Relaxed structures: Im-3m Nb(110) on F-43m ZnTe(110)

17 cells of Nb(110) on 5 of ZnTe(110), with [3-35] along [1-11]; the film is strained by +2.9% and −2.5% in the plane and −0.3% along its normal. The learned potential PET-MAD placed the film on the substrate, for up to three pairs of terminations. DFT then relaxed up to 6 Å on each side of the interface, with the rest of the substrate held and the rest of the film rigid, and the same atoms of each slab alone.

The interface (Nb85Te45Zn45), relaxed in r2SCAN+rVV10:
175
Lattice="-8.606 6.0853 0 -4.303 -12.1707 0 0 0 43.2" pbc="T T F"
Te -6.458 -7.771 7.122
Te -10.761 -1.686 7.122
Te -6.458 -1.685 7.122
Te -2.155 -1.686 7.122
Te -6.458 4.4 7.122
Zn -8.611 -6.551 7.851
Zn -4.308 -6.551 7.851
Zn -8.611 -0.466 7.851
Zn -4.308 -0.466 7.851
Zn -8.611 5.62 7.851
Zn -6.456 -9.112 9.383
Zn -10.759 -3.026 9.383
Zn -6.456 -3.026 9.383
Zn -2.153 -3.026 9.383
Zn -6.456 3.059 9.383
Te -4.306 -10.643 9.488
Te -8.609 -4.557 9.488
Te -4.306 -4.557 9.488
Te -8.609 1.528 9.488
Te -4.306 1.528 9.488
Te -6.454 -7.624 11.591
Zn -8.605 -6.096 11.635
Zn -4.302 -6.096 11.635
Te -10.757 -1.538 11.591
Te -6.454 -1.538 11.591
Te -2.151 -1.538 11.591
Zn -8.605 -0.011 11.635
Zn -4.302 -0.011 11.635
Te -6.454 4.547 11.591
Zn -8.605 6.075 11.635
Te -4.303 -10.649 13.758
Zn -6.454 -9.128 13.758
Te -8.606 -4.564 13.758
Te -4.303 -4.564 13.758
Zn -10.757 -3.043 13.758
Zn -6.454 -3.043 13.758
Zn -2.151 -3.043 13.758
Te -8.606 1.521 13.758
Te -4.303 1.521 13.758
Zn -6.455 3.043 13.758
Te -6.454 -7.607 15.909
Zn -8.606 -6.085 15.909
Zn -4.303 -6.085 15.909
Te -10.757 -1.521 15.909
Te -6.455 -1.521 15.909
Te -2.151 -1.521 15.909
Zn -8.606 0 15.909
Zn -4.303 0 15.909
Zn 0 0 15.909
Te -6.455 4.564 15.909
Te -4.303 -10.649 18.061
Zn -6.454 -9.128 18.061
Te -8.606 -4.564 18.061
Te -4.303 -4.564 18.061
Zn -10.757 -3.043 18.061
Zn -6.454 -3.043 18.061
Zn -2.151 -3.043 18.061
Te -8.606 1.521 18.061
Te -4.303 1.521 18.061
Zn -6.455 3.043 18.061
Zn -8.647 -6.2 20.126
Te -10.781 -1.413 20.142
Te -6.439 -7.587 20.216
Te -6.425 -1.509 20.219
Te -2.149 -1.536 20.216
Zn -8.572 -0.007 20.185
Zn -4.268 0.02 20.231
Zn -8.583 6.002 20.157
Zn -4.337 -5.981 20.281
Te -6.463 4.446 20.284
Zn -10.77 -3.111 22.073
Te -4.339 -10.614 22.203
Te -8.648 -4.595 22.189
Zn -6.531 -3.059 22.334
Zn -2.05 -3.068 22.341
Zn -6.52 -9.099 22.367
Te -8.59 1.416 22.383
Te -4.3 -4.471 22.465
Te -4.239 1.38 22.489
Zn -6.396 2.898 22.49
Te -10.569 -7.567 24.564
Te -6.756 -7.507 24.592
Te -11.061 -2.08 24.558
Zn -4.086 -11.109 24.74
Zn -8.965 -5.12 24.717
Te -7.234 -1.956 24.7
Te -1.377 -1.684 24.654
Zn -9.358 0.44 24.715
Zn -4.145 -5.753 24.763
Zn -2.984 0.901 24.817
Nb -9.22 -2.527 26.722
Nb -3.99 -8.976 26.796
Nb -8.829 -7.113 26.766
Nb -2.347 -6.344 26.825
Nb -10.778 -4.994 26.81
Nb -7.337 -4.576 26.84
Nb -9.454 2.238 26.84
Nb -6.182 2.557 26.833
Nb -7.978 4.686 26.766
Nb -7.182 -9.312 26.854
Nb -7.671 0.07 26.874
Nb -1.235 0.694 26.899
Nb -5.564 -6.666 26.986
Nb -4.099 -4.183 27.031
Nb -5.807 -2.115 27.032
Nb -2.821 -1.702 26.997
Nb -4.527 0.424 27.048
Nb -10.591 -7.288 29.137
Nb -12.374 -5.164 29.14
Nb -9.089 -4.79 29.1
Nb -10.87 -2.659 29.097
Nb -9.338 -0.135 29.119
Nb -7.82 2.396 29.142
Nb -5.55 -9.092 29.174
Nb -7.311 -6.934 29.184
Nb -3.994 -6.586 29.203
Nb -5.803 -4.432 29.229
Nb -2.47 -4.072 29.207
Nb -7.615 -2.282 29.165
Nb -0.982 -1.568 29.191
Nb -6.104 0.267 29.239
Nb -2.79 0.606 29.233
Nb -4.531 2.771 29.168
Nb -4.294 -1.908 29.324
Nb -7.195 -9.256 31.488
Nb -3.905 -8.898 31.488
Nb -8.967 -7.108 31.488
Nb -5.677 -6.75 31.488
Nb -2.386 -6.392 31.488
Nb -10.739 -4.96 31.488
Nb -7.449 -4.602 31.488
Nb -4.158 -4.244 31.488
Nb -9.22 -2.455 31.488
Nb -5.93 -2.096 31.488
Nb -2.639 -1.739 31.488
Nb -7.702 0.051 31.488
Nb -4.411 0.409 31.488
Nb -1.121 0.767 31.488
Nb -9.473 2.199 31.488
Nb -6.183 2.557 31.488
Nb -7.955 4.705 31.488
Nb -5.553 -9.074 33.825
Nb -10.616 -7.284 33.825
Nb -7.325 -6.926 33.825
Nb -4.035 -6.569 33.825
Nb -12.387 -5.137 33.825
Nb -9.097 -4.779 33.825
Nb -5.806 -4.421 33.825
Nb -2.516 -4.063 33.825
Nb -10.869 -2.631 33.825
Nb -7.578 -2.273 33.825
Nb -4.288 -1.915 33.825
Nb -0.997 -1.557 33.825
Nb -9.35 -0.125 33.825
Nb -6.059 0.233 33.825
Nb -2.769 0.591 33.825
Nb -7.831 2.381 33.825
Nb -4.541 2.738 33.825
Nb -7.206 -9.254 36.044
Nb -3.915 -8.896 36.044
Nb -8.978 -7.106 36.044
Nb -5.687 -6.748 36.044
Nb -2.397 -6.39 36.044
Nb -10.749 -4.958 36.044
Nb -7.459 -4.6 36.044
Nb -4.168 -4.242 36.044
Nb -9.231 -2.453 36.044
Nb -5.94 -2.095 36.044
Nb -2.65 -1.737 36.044
Nb -7.712 0.053 36.044
Nb -4.421 0.411 36.044
Nb -1.131 0.769 36.044
Nb -9.484 2.201 36.044
Nb -6.193 2.559 36.044
Nb -7.965 4.707 36.044

The strained slab of Im-3m Nb(110) alone (Nb85), relaxed in r2SCAN+rVV10:
85
Lattice="-8.606 6.0853 0 -4.303 -12.1707 0 0 0 22.4" pbc="T T F"
Nb -7.217 -9.26 6.646
Nb -3.928 -8.902 6.647
Nb -8.989 -7.115 6.647
Nb -5.7 -6.759 6.648
Nb -2.407 -6.397 6.647
Nb -10.763 -4.963 6.648
Nb -7.471 -4.608 6.647
Nb -4.179 -4.246 6.647
Nb -9.242 -2.462 6.645
Nb -5.952 -2.108 6.647
Nb -2.659 -1.746 6.645
Nb -4.431 0.407 6.649
Nb -1.142 0.762 6.649
Nb -9.496 2.194 6.648
Nb -6.204 2.555 6.646
Nb -7.977 4.697 6.647
Nb -7.724 0.043 6.65
Nb -5.556 -9.081 8.864
Nb -10.618 -7.291 8.865
Nb -7.328 -6.933 8.865
Nb -4.037 -6.575 8.864
Nb -12.39 -5.143 8.865
Nb -9.1 -4.784 8.864
Nb -5.809 -4.428 8.864
Nb -2.517 -4.069 8.865
Nb -10.872 -2.638 8.865
Nb -7.58 -2.281 8.864
Nb -4.289 -1.922 8.864
Nb -0.999 -1.565 8.866
Nb -9.353 -0.132 8.864
Nb -6.062 0.227 8.864
Nb -2.771 0.584 8.864
Nb -7.833 2.373 8.866
Nb -4.543 2.733 8.864
Nb -7.189 -9.262 11.2
Nb -3.899 -8.904 11.2
Nb -8.961 -7.114 11.2
Nb -5.671 -6.756 11.2
Nb -2.38 -6.398 11.2
Nb -10.733 -4.966 11.2
Nb -7.442 -4.608 11.2
Nb -4.152 -4.25 11.2
Nb -9.214 -2.461 11.2
Nb -5.924 -2.103 11.2
Nb -2.633 -1.745 11.2
Nb -7.696 0.045 11.2
Nb -4.405 0.403 11.2
Nb -1.115 0.761 11.2
Nb -9.467 2.193 11.2
Nb -6.177 2.551 11.2
Nb -7.949 4.699 11.2
Nb -5.547 -9.08 13.537
Nb -10.609 -7.291 13.537
Nb -7.319 -6.933 13.537
Nb -4.029 -6.575 13.537
Nb -12.381 -5.143 13.537
Nb -9.091 -4.785 13.537
Nb -5.8 -4.427 13.537
Nb -2.51 -4.069 13.537
Nb -10.863 -2.637 13.537
Nb -7.572 -2.279 13.537
Nb -4.282 -1.921 13.537
Nb -0.991 -1.563 13.537
Nb -9.344 -0.131 13.537
Nb -6.053 0.227 13.537
Nb -2.763 0.585 13.537
Nb -7.825 2.374 13.537
Nb -4.535 2.732 13.537
Nb -7.2 -9.26 15.755
Nb -3.909 -8.902 15.755
Nb -8.971 -7.112 15.755
Nb -5.681 -6.754 15.755
Nb -2.39 -6.396 15.755
Nb -10.743 -4.965 15.755
Nb -7.453 -4.607 15.755
Nb -4.162 -4.249 15.755
Nb -9.225 -2.459 15.755
Nb -5.934 -2.101 15.755
Nb -2.644 -1.743 15.755
Nb -7.706 0.047 15.755
Nb -4.415 0.405 15.755
Nb -1.125 0.763 15.755
Nb -9.478 2.195 15.755
Nb -6.187 2.553 15.755
Nb -7.959 4.7 15.755
